Relaxed structures: I41/amd Sn(101) on P213 PtAl(111)

4 cells of Sn(101) on 2 of PtAl(111), with [10-1] along [10-1]; the film is strained by +3.6% and +2.2% in the plane and −2.4% along its normal. The learned potential PET-MAD placed the film on the substrate, for up to three pairs of terminations. DFT then relaxed up to 6 Å on each side of the interface, with the rest of the substrate held and the rest of the film rigid, and the same atoms of each slab alone.

The interface (Al40Pt40Sn40), relaxed in r2SCAN+rVV10:
120
Lattice="6.886 0 0 0 11.9269 0 0 0 40.32" pbc="T T F"
Al 5.718 2.539 7.364
Al 1.83 3.686 7.368
Al 6.228 5.708 7.367
Al 2.275 8.502 7.364
Al 5.272 9.649 7.368
Al 2.785 11.672 7.367
Pt 5.147 0.196 8.015
Pt 1.037 1.409 8.014
Pt 4.143 4.358 8.013
Pt 1.704 6.159 8.015
Pt 4.48 7.372 8.014
Pt 0.7 10.321 8.013
Al 3.443 1.989 8.855
Al 0 7.952 8.855
Pt 0.001 3.975 9.226
Pt 3.444 9.938 9.226
Al 6.239 1.591 10.035
Al 2.386 4.609 10.036
Al 5.144 5.728 10.036
Al 2.796 7.555 10.035
Al 5.829 10.573 10.036
Al 1.701 11.691 10.036
Pt 4.092 0.403 10.892
Pt 1.744 2.219 10.89
Pt 4.489 3.343 10.892
Pt 0.649 6.366 10.892
Pt 5.188 8.182 10.89
Pt 1.046 9.307 10.892
Al 6.883 3.974 11.77
Al 3.44 9.938 11.77
Pt 0.001 0.001 11.969
Pt 3.444 5.964 11.969
Al 2.37 0.62 12.831
Al 5.165 1.742 12.831
Al 2.795 3.602 12.831
Al 5.813 6.583 12.831
Al 1.722 7.706 12.831
Al 6.238 9.565 12.831
Pt 0.654 2.365 13.704
Pt 5.165 4.214 13.704
Pt 1.067 5.347 13.704
Pt 4.097 8.329 13.704
Pt 1.722 10.178 13.704
Pt 4.51 11.311 13.704
Al 0 0 14.583
Al 3.443 5.964 14.583
Pt 3.443 1.988 14.773
Pt 0 7.951 14.773
Al 5.808 2.584 15.63
Al 1.733 3.732 15.623
Al 6.226 5.604 15.626
Al 2.367 8.558 15.636
Al 5.184 9.697 15.635
Al 2.799 11.558 15.642
Pt 5.179 0.235 16.528
Pt 1.079 1.365 16.518
Pt 4.085 4.357 16.499
Pt 1.721 6.219 16.522
Pt 4.52 7.336 16.528
Pt 0.661 10.317 16.531
Al 3.444 1.982 17.394
Al 6.882 7.969 17.41
Pt 0.001 3.978 17.488
Pt 3.459 9.917 17.538
Al 2.353 4.586 18.439
Al 5.142 5.71 18.45
Al 6.248 1.621 18.512
Al 2.793 7.56 18.486
Al 5.834 10.564 18.482
Al 1.762 11.693 18.451
Pt 4.133 0.396 19.308
Pt 4.483 3.369 19.287
Pt 0.616 6.355 19.335
Pt 1.719 2.265 19.364
Pt 5.13 8.177 19.37
Pt 1.092 9.309 19.377
Al 6.843 4 20.007
Al 3.454 9.988 20.102
Pt 0.112 0 20.363
Pt 3.408 5.863 20.387
Sn 2.598 0.774 21.502
Sn 6.188 9.697 21.544
Sn 1.785 7.571 21.586
Sn 5.74 6.621 21.68
Sn 2.079 3.861 21.82
Sn 4.97 3.718 22.014
Sn 6.104 1.065 22.595
Sn 2.963 10.017 22.85
Sn 0.674 4.044 24.648
Sn 4.131 6.935 24.581
Sn 0.574 9.854 24.59
Sn 3.931 1.009 24.671
Sn 0.965 0.985 25.096
Sn 4.575 3.992 25.101
Sn 1.179 6.962 25.162
Sn 4.56 9.933 25.298
Sn 5.66 0.982 27.304
Sn 2.216 3.964 27.304
Sn 5.66 6.946 27.304
Sn 2.216 9.927 27.304
Sn 2.638 0.981 27.955
Sn 6.081 3.963 27.955
Sn 2.638 6.945 27.955
Sn 6.081 9.926 27.955
Sn 0.455 0.986 30.165
Sn 3.898 3.968 30.165
Sn 0.455 6.95 30.165
Sn 3.898 9.931 30.165
Sn 4.243 0.987 30.615
Sn 0.8 3.969 30.615
Sn 4.243 6.95 30.615
Sn 0.8 9.932 30.615
Sn 2.069 0.994 32.797
Sn 5.512 3.976 32.797
Sn 2.069 6.957 32.797
Sn 5.512 9.939 32.797
Sn 6.006 0.995 33.118
Sn 2.563 3.976 33.118
Sn 6.006 6.958 33.118
Sn 2.563 9.94 33.118

The strained slab of I41/amd Sn(101) alone (Sn40), relaxed in r2SCAN+rVV10:
40
Lattice="6.886 0 0 0 11.9269 0 0 0 24" pbc="T T F"
Sn 2.33 1.011 6.461
Sn 5.772 3.993 6.461
Sn 2.329 6.974 6.461
Sn 5.772 9.956 6.461
Sn 6.251 1.011 6.694
Sn 2.808 3.992 6.694
Sn 6.251 6.974 6.694
Sn 2.808 9.956 6.694
Sn 4.17 1.009 8.994
Sn 0.727 3.991 8.994
Sn 4.17 6.972 8.994
Sn 0.727 9.954 8.994
Sn 1.058 1.009 9.387
Sn 4.501 3.99 9.387
Sn 1.058 6.972 9.387
Sn 4.501 9.954 9.387
Sn 5.786 1.004 11.671
Sn 2.343 3.986 11.671
Sn 5.786 6.967 11.671
Sn 2.343 9.949 11.671
Sn 2.765 1.003 12.323
Sn 6.208 3.985 12.323
Sn 2.765 6.966 12.323
Sn 6.208 9.948 12.323
Sn 0.581 1.008 14.532
Sn 4.024 3.99 14.532
Sn 0.581 6.971 14.532
Sn 4.024 9.953 14.532
Sn 4.37 1.008 14.982
Sn 0.927 3.99 14.982
Sn 4.37 6.972 14.982
Sn 0.927 9.954 14.982
Sn 2.196 1.016 17.165
Sn 5.639 3.998 17.165
Sn 2.196 6.979 17.165
Sn 5.639 9.961 17.165
Sn 6.133 1.016 17.486
Sn 2.69 3.998 17.486
Sn 6.133 6.98 17.486
Sn 2.69 9.961 17.486

The interface (Al40Pt40Sn40), relaxed in r2SCAN+rVV10:
120
Lattice="6.886 0 0 0 11.9269 0 0 0 40.32" pbc="T T F"
Al 3.444 1.996 7.141
Al 0.001 7.959 7.141
Pt 6.884 3.977 7.451
Pt 3.441 9.941 7.451
Al 6.233 1.713 8.137
Al 2.29 4.547 8.134
Al 5.25 5.677 8.137
Al 2.79 7.676 8.137
Al 5.733 10.511 8.134
Al 1.807 11.64 8.137
Pt 4.199 0.422 8.908
Pt 1.706 2.122 8.91
Pt 4.423 3.431 8.912
Pt 0.756 6.386 8.908
Pt 5.149 8.085 8.91
Pt 0.98 9.394 8.912
Al 6.883 3.976 9.882
Al 3.44 9.94 9.882
Pt 0.001 0.002 10.011
Pt 3.444 5.966 10.011
Al 2.381 0.618 10.918
Al 5.161 1.754 10.918
Al 2.785 3.595 10.92
Al 5.824 6.582 10.918
Al 1.718 7.718 10.918
Al 6.228 9.559 10.92
Pt 0.657 2.365 11.763
Pt 5.161 4.214 11.763
Pt 1.066 5.351 11.762
Pt 4.1 8.328 11.763
Pt 1.718 10.178 11.763
Pt 4.509 11.315 11.762
Al 0 0 12.642
Al 3.443 5.964 12.642
Pt 3.443 1.988 12.831
Pt 0 7.951 12.831
Al 5.813 2.608 13.7
Al 1.722 3.73 13.7
Al 6.238 5.589 13.7
Al 2.37 8.571 13.7
Al 5.165 9.694 13.7
Al 2.795 11.553 13.7
Pt 5.165 0.239 14.574
Pt 1.067 1.372 14.574
Pt 4.097 4.353 14.574
Pt 1.722 6.202 14.574
Pt 4.51 7.335 14.574
Pt 0.654 10.317 14.574
Al 3.445 1.986 15.452
Al 6.885 7.946 15.452
Pt 0.007 3.977 15.626
Pt 3.449 9.942 15.625
Al 6.235 1.612 16.512
Al 2.37 4.606 16.496
Al 5.17 5.715 16.509
Al 2.792 7.573 16.513
Al 5.81 10.572 16.493
Al 1.723 11.679 16.508
Pt 4.078 0.384 17.388
Pt 1.722 2.233 17.365
Pt 4.526 3.355 17.368
Pt 0.639 6.34 17.389
Pt 5.161 8.193 17.371
Pt 1.083 9.311 17.351
Al 6.864 3.964 18.273
Al 3.423 9.936 18.269
Pt 0.006 0.026 18.435
Pt 3.461 5.983 18.451
Al 2.731 3.717 19.189
Al 6.154 9.686 19.184
Al 2.333 0.564 19.332
Al 5.222 1.71 19.344
Al 5.794 6.501 19.325
Al 1.785 7.669 19.341
Pt 1.558 10.057 20.127
Pt 0.833 2.407 20.2
Pt 5.044 4.071 20.208
Pt 0.968 5.421 20.201
Pt 4.308 8.337 20.201
Pt 4.394 11.404 20.205
Sn 0.073 0.102 21.527
Sn 3.7 6.055 21.616
Sn 3.05 2.879 21.914
Sn 6.477 8.913 21.969
Sn 3.038 9.511 22.215
Sn 6.644 3.644 22.323
Sn 0.881 6.456 22.721
Sn 4.036 0.34 22.766
Sn 5.147 6.311 24.502
Sn 6.117 0.39 24.835
Sn 2.713 3.344 24.91
Sn 5.892 9.274 25.024
Sn 2.883 9.261 25.125
Sn 2.183 0.349 25.265
Sn 5.655 3.394 25.273
Sn 2.095 6.298 25.399
Sn 4.367 0.354 27.507
Sn 0.924 3.336 27.507
Sn 4.367 6.318 27.507
Sn 0.924 9.3 27.507
Sn 0.503 0.353 28.158
Sn 3.946 3.335 28.158
Sn 0.503 6.317 28.158
Sn 3.946 9.298 28.158
Sn 2.686 0.358 30.368
Sn 6.129 3.34 30.368
Sn 2.686 6.322 30.368
Sn 6.129 9.303 30.368
Sn 5.784 0.359 30.818
Sn 2.341 3.341 30.818
Sn 5.784 6.322 30.818
Sn 2.341 9.304 30.818
Sn 1.072 0.366 33.001
Sn 4.515 3.348 33.001
Sn 1.072 6.33 33.001
Sn 4.515 9.311 33.001
Sn 4.021 0.367 33.321
Sn 0.578 3.348 33.321
Sn 4.021 6.33 33.321
Sn 0.578 9.312 33.321

The interface (Al40Pt40Sn40), relaxed in r2SCAN+rVV10:
120
Lattice="6.886 0 0 0 11.9269 0 0 0 40.32" pbc="T T F"
Pt 3.442 1.987 7.104
Pt 6.885 7.95 7.104
Al 5.743 2.531 7.713
Al 1.825 3.71 7.714
Al 6.207 5.694 7.718
Al 2.3 8.495 7.713
Al 5.268 9.674 7.714
Al 2.764 11.657 7.718
Pt 5.195 0.131 8.499
Pt 0.956 1.401 8.5
Pt 4.177 4.436 8.498
Pt 1.752 6.095 8.499
Pt 4.399 7.365 8.5
Pt 0.734 10.399 8.498
Al 3.441 1.987 9.483
Al 6.884 7.951 9.483
Pt 0.001 3.977 9.579
Pt 3.444 9.941 9.579
Al 6.239 1.598 10.478
Al 2.383 4.608 10.477
Al 5.148 5.727 10.477
Al 2.796 7.561 10.478
Al 5.826 10.571 10.477
Al 1.705 11.69 10.477
Pt 4.091 0.379 11.353
Pt 1.723 2.233 11.352
Pt 4.512 3.355 11.353
Pt 0.648 6.342 11.353
Pt 5.166 8.197 11.352
Pt 1.069 9.319 11.353
Al 0 3.976 12.22
Al 3.443 9.939 12.22
Pt 0 0 12.41
Pt 3.443 5.964 12.41
Al 2.37 0.62 13.279
Al 5.165 1.742 13.279
Al 2.795 3.602 13.279
Al 5.813 6.583 13.279
Al 1.722 7.706 13.279
Al 6.238 9.565 13.279
Pt 0.654 2.365 14.153
Pt 5.165 4.214 14.153
Pt 1.067 5.347 14.153
Pt 4.097 8.329 14.153
Pt 1.722 10.178 14.153
Pt 4.51 11.311 14.153
Al 0 0 15.032
Al 3.443 5.964 15.032
Pt 3.452 1.989 15.228
Pt 0.005 7.95 15.222
Al 5.811 2.588 16.076
Al 1.742 3.732 16.072
Al 6.235 5.594 16.075
Al 2.374 8.552 16.076
Al 5.182 9.698 16.071
Al 2.806 11.56 16.075
Pt 0.654 10.319 16.938
Pt 5.176 0.258 16.989
Pt 1.086 1.374 16.969
Pt 4.088 4.351 16.972
Pt 1.725 6.21 16.964
Pt 4.523 7.324 16.965
Al 0.024 7.96 17.847
Al 3.47 1.998 17.878
Pt 0.013 3.955 17.959
Pt 3.468 9.914 17.972
Al 1.823 11.682 18.81
Al 2.358 4.566 18.904
Al 5.223 5.682 18.863
Al 2.788 7.605 18.938
Al 5.81 10.525 18.894
Al 6.23 1.659 18.959
Pt 5.147 8.094 19.75
Pt 1.074 9.442 19.742
Pt 4.223 0.339 19.81
Pt 1.702 2.144 19.797
Pt 4.454 3.427 19.831
Pt 0.769 6.329 19.777
Al 0.058 3.994 20.522
Al 3.495 9.913 20.575
Sn 1.642 0.073 21.698
Sn 5.137 6.177 21.822
Sn 6.521 9.049 21.949
Sn 2.592 3.245 22.129
Sn 1.873 6.123 22.199
Sn 5.377 11.805 22.209
Sn 5.49 2.777 22.484
Sn 2.984 8.768 23.018
Sn 0.912 2.928 24.822
Sn 4.157 0.016 24.925
Sn 0.711 9.007 24.921
Sn 4.084 5.904 25.129
Sn 1.053 5.966 25.173
Sn 4.737 2.942 25.494
Sn 4.68 8.969 25.484
Sn 1.257 11.922 25.456
Sn 2.4 2.968 27.579
Sn 5.843 5.95 27.579
Sn 2.4 8.932 27.579
Sn 5.843 11.913 27.579
Sn 6.265 2.967 28.231
Sn 2.822 5.949 28.231
Sn 6.265 8.931 28.231
Sn 2.822 11.912 28.231
Sn 4.081 2.972 30.441
Sn 0.638 5.954 30.441
Sn 4.081 8.936 30.441
Sn 0.638 11.917 30.441
Sn 0.984 2.973 30.89
Sn 4.427 5.954 30.89
Sn 0.984 8.936 30.89
Sn 4.427 11.918 30.89
Sn 5.696 2.98 33.073
Sn 2.253 5.962 33.073
Sn 5.696 8.944 33.073
Sn 2.253 11.925 33.073
Sn 2.747 2.98 33.394
Sn 6.19 5.962 33.394
Sn 2.747 8.944 33.394
Sn 6.19 11.926 33.394
